Relaxed structures from a DFT study of the (10-13)[1-210] symmetric tilt grain boundary in hcp Re

They can include metastable forms and reference structures, such as a clean host or a free molecule. Learned potentials proposed many of the starting structures, and made any amorphous part.

One form of the boundary (Re36), relaxed in r2SCAN:
{"group": "C222_1", "cell": {"a": 2.758, "b": 16.884, "c": 22.862}, "sites": [["Re", "4b", 0, 0.0934, 0.25], ["Re", "4b", 0, 0.3249, 0.25], ["Re", "8c", 0.0017, 0.0445, 0.5773], ["Re", "8c", 0.0022, 0.2862, 0.6894], ["Re", "8c", 0.0025, 0.1844, 0.4125], ["Re", "8c", 0.0029, 0.4251, 0.5232], ["Re", "8c", 0.0029, 0.195, 0.5316], ["Re", "8c", 0.0031, 0.433, 0.6457], ["Re", "8c", 0.0036, 0.3341, 0.3675], ["Re", "8c", 0.0087, 0.0545, 0.6942]]}

The cleaved cell (Re36), relaxed in r2SCAN:
36
Lattice="2.7583 0 0 -1.3791 8.4418 0 0 0 35.8621" pbc="T T F"
Re 0.688 5.176 7.314
Re 2.067 0.695 7.443
Re 2.067 3.104 8.27
Re -0.691 7.058 8.488
Re 0.688 1.086 9.623
Re 0.688 4.985 9.783
Re 0.688 7.493 10.847
Re 2.067 2.963 11.019
Re -0.691 5.492 12.139
Re 0.688 0.936 12.329
Re 0.688 3.457 13.335
Re 0.688 7.322 13.555
Re 2.067 1.426 14.625
Re -0.691 5.359 14.92
Re -0.691 7.834 15.911
Re 0.688 3.292 16.004
Re 2.067 1.271 17.308
Re 0.688 5.8 17.307
Re 0.688 3.305 18.565
Re -0.691 7.828 18.678
Re -0.691 5.347 19.69
Re 2.067 1.414 19.997
Re 0.688 7.33 21.008
Re 0.688 3.48 21.218
Re 0.688 0.915 22.304
Re -0.691 5.467 22.505
Re 2.067 2.961 23.515
Re 0.688 7.513 23.716
Re 0.688 4.99 24.824
Re 0.688 1.078 25.014
Re -0.691 7.006 26.085
Re 2.067 3.11 26.238
Re 2.067 0.636 27.36
Re 0.688 5.13 27.585
Re 0.688 2.714 28.41
Re -0.691 7.193 28.548

The cleaved cell (Re36), relaxed in r2SCAN:
36
Lattice="2.7583 0 0 -1.3791 8.4418 0 0 0 35.8621" pbc="T T F"
Re 0.685 2.744 6.766
Re 0.677 5.087 7.711
Re 2.058 0.66 7.962
Re 2.061 3.084 8.93
Re -0.698 7.012 9.007
Re 0.68 1.063 10.149
Re 0.682 5.013 10.331
Re 0.68 7.469 11.358
Re 2.059 2.961 11.657
Re -0.699 5.464 12.66
Re 0.681 0.911 12.892
Re 0.683 3.448 13.915
Re 0.682 7.314 14.14
Re 2.058 1.402 15.158
Re -0.699 5.338 15.475
Re -0.697 7.816 16.461
Re 0.668 3.286 16.595
Re 2.068 1.267 17.858
Re 0.687 5.791 17.851
Re 0.708 3.3 19.159
Re -0.687 7.83 19.231
Re -0.685 5.358 20.239
Re 2.075 1.424 20.53
Re 0.693 7.33 21.593
Re 0.691 3.478 21.805
Re 0.694 0.939 22.845
Re -0.685 5.484 23.041
Re 2.074 2.952 24.165
Re 0.695 7.53 24.248
Re 0.694 4.949 25.376
Re 0.695 1.096 25.513
Re -0.684 7.01 26.609
Re 2.075 3.151 26.946
Re 2.075 0.632 27.777
Re 0.697 5.249 27.985
Re -0.681 7.327 29.096
